Relaxed structures from a DFT study of In on Rh's site at the coherent twin boundary on (111) in Rh (Fm-3m)

They can include metastable forms and reference structures, such as a clean host or a free molecule. Learned potentials proposed many of the starting structures, and made any amorphous part.

A guest at one site (InRh191), relaxed in r2SCAN:
192
Lattice="8.0634 -4.6554 0 0 9.3109 0 0 0 35.1183" pbc="T T T"
Rh 4.032 -2.328 -0.002
Rh 6.699 -2.293 -0.002
In 0 0 -0.002
Rh 2.728 0 -0.002
Rh 5.376 0 -0.002
Rh 4.032 2.328 -0.002
Rh 6.699 2.293 -0.002
Rh 1.364 2.363 -0.002
Rh 0 4.655 -0.002
Rh 2.688 4.655 -0.002
Rh 5.335 4.655 -0.002
Rh 1.364 6.948 -0.002
Rh 5.382 -3.107 2.194
Rh 1.368 -0.79 2.242
Rh 4.036 -0.78 2.202
Rh 6.721 -0.77 2.202
Rh 2.681 1.548 2.194
Rh 0 1.58 2.242
Rh 5.37 1.55 2.202
Rh 1.342 3.885 2.202
Rh 4.028 3.875 2.202
Rh 6.696 3.866 2.242
Rh 0 6.215 2.194
Rh 2.694 6.206 2.202
Rh 6.719 -3.879 4.405
Rh 2.698 -1.558 4.418
Rh 5.381 -1.552 4.398
Rh 1.345 0.776 4.405
Rh 4.029 0.772 4.398
Rh 6.717 0.781 4.398
Rh 0 3.115 4.418
Rh 2.683 3.103 4.398
Rh 5.365 3.098 4.418
Rh 1.346 5.436 4.398
Rh 4.035 5.427 4.398
Rh 0 7.758 4.405
Rh 4.031 -2.328 6.584
Rh 6.718 -2.328 6.592
Rh 0 0 6.587
Rh 2.688 0.001 6.592
Rh 5.376 0 6.588
Rh 1.345 2.328 6.592
Rh 4.032 2.328 6.584
Rh 6.72 2.327 6.592
Rh 0 4.655 6.584
Rh 2.688 4.655 6.588
Rh 5.375 4.656 6.592
Rh 1.343 6.982 6.592
Rh 5.376 -3.104 8.785
Rh 1.344 -0.776 8.786
Rh 4.032 -0.776 8.787
Rh 6.72 -0.775 8.787
Rh 0 1.552 8.786
Rh 2.687 1.551 8.785
Rh 5.375 1.551 8.787
Rh 1.344 3.88 8.787
Rh 4.031 3.879 8.787
Rh 6.72 3.88 8.786
Rh 0 6.208 8.785
Rh 2.688 6.207 8.787
Rh 4.032 -2.328 10.984
Rh 6.72 -2.327 10.985
Rh 0 0 10.984
Rh 2.688 0 10.985
Rh 5.376 0 10.983
Rh 1.344 2.328 10.985
Rh 4.032 2.328 10.984
Rh 6.719 2.328 10.985
Rh 0 4.656 10.984
Rh 2.688 4.655 10.983
Rh 5.375 4.655 10.985
Rh 1.344 6.983 10.985
Rh 6.719 -3.879 13.169
Rh 2.688 -1.552 13.17
Rh 5.375 -1.552 13.169
Rh 1.344 0.776 13.169
Rh 4.032 0.776 13.169
Rh 6.719 0.776 13.169
Rh 0 3.104 13.17
Rh 2.688 3.104 13.169
Rh 5.376 3.104 13.17
Rh 1.344 5.431 13.169
Rh 4.032 5.431 13.169
Rh 0 7.759 13.169
Rh 5.376 -3.104 15.364
Rh 1.344 -0.776 15.364
Rh 4.032 -0.776 15.364
Rh 6.72 -0.776 15.364
Rh 0 1.552 15.364
Rh 2.688 1.552 15.364
Rh 5.375 1.552 15.364
Rh 1.344 3.88 15.364
Rh 4.032 3.879 15.364
Rh 6.719 3.879 15.364
Rh 0 6.208 15.364
Rh 2.688 6.207 15.364
Rh 4.032 -2.328 17.557
Rh 6.72 -2.328 17.557
Rh 0 0 17.557
Rh 2.688 0 17.557
Rh 5.376 0 17.557
Rh 1.344 2.328 17.557
Rh 4.032 2.328 17.557
Rh 6.72 2.328 17.557
Rh 0 4.655 17.557
Rh 2.688 4.655 17.557
Rh 5.376 4.655 17.557
Rh 1.344 6.983 17.557
Rh 2.688 -1.552 19.75
Rh 0 3.103 19.75
Rh 5.376 3.104 19.75
Rh 6.719 -3.879 19.75
Rh 5.375 -1.552 19.75
Rh 1.344 0.776 19.75
Rh 4.032 0.776 19.75
Rh 6.72 0.776 19.75
Rh 2.688 3.103 19.75
Rh 1.344 5.431 19.75
Rh 4.032 5.432 19.75
Rh 0 7.759 19.75
Rh 5.376 -3.104 21.944
Rh 1.344 -0.776 21.944
Rh 4.032 -0.776 21.944
Rh 6.719 -0.776 21.944
Rh 0 1.552 21.944
Rh 2.688 1.552 21.944
Rh 5.375 1.552 21.944
Rh 1.344 3.88 21.944
Rh 4.032 3.879 21.944
Rh 6.719 3.879 21.944
Rh 0 6.207 21.944
Rh 2.688 6.207 21.944
Rh 4.032 -2.328 24.13
Rh 6.719 -2.328 24.129
Rh 0 0 24.13
Rh 2.688 0 24.129
Rh 5.376 0 24.131
Rh 1.344 2.328 24.129
Rh 4.032 2.328 24.13
Rh 6.72 2.327 24.129
Rh 0 4.655 24.13
Rh 2.688 4.655 24.131
Rh 5.375 4.656 24.129
Rh 1.344 6.983 24.129
Rh 6.72 -3.88 26.327
Rh 2.687 -1.551 26.329
Rh 5.375 -1.551 26.327
Rh 1.344 0.776 26.327
Rh 4.032 0.776 26.327
Rh 6.72 0.775 26.327
Rh 0 3.103 26.329
Rh 2.688 3.104 26.327
Rh 5.376 3.104 26.329
Rh 1.344 5.431 26.327
Rh 4.031 5.432 26.327
Rh 0 7.759 26.327
Rh 4.032 -2.328 28.53
Rh 6.72 -2.327 28.522
Rh 0 0 28.527
Rh 2.688 -0.001 28.522
Rh 5.376 0 28.526
Rh 1.343 2.329 28.522
Rh 4.031 2.328 28.53
Rh 6.718 2.328 28.522
Rh 0 4.656 28.53
Rh 2.688 4.655 28.526
Rh 5.375 4.654 28.522
Rh 1.345 6.983 28.522
Rh 5.365 -3.098 30.696
Rh 1.345 -0.776 30.709
Rh 4.029 -0.772 30.716
Rh 6.717 -0.781 30.716
Rh 0 1.553 30.709
Rh 2.698 1.558 30.696
Rh 5.381 1.552 30.716
Rh 1.346 3.875 30.716
Rh 4.035 3.884 30.716
Rh 6.719 3.879 30.709
Rh 0 6.195 30.696
Rh 2.683 6.208 30.716
Rh 6.696 -3.866 32.872
Rh 5.37 -1.55 32.912
Rh 2.681 -1.548 32.919
Rh 1.368 0.79 32.872
Rh 4.036 0.78 32.912
Rh 6.721 0.77 32.912
Rh 0 3.096 32.919
Rh 2.694 3.105 32.912
Rh 5.382 3.107 32.919
Rh 1.342 5.426 32.912
Rh 4.028 5.436 32.912
Rh 0 7.731 32.872
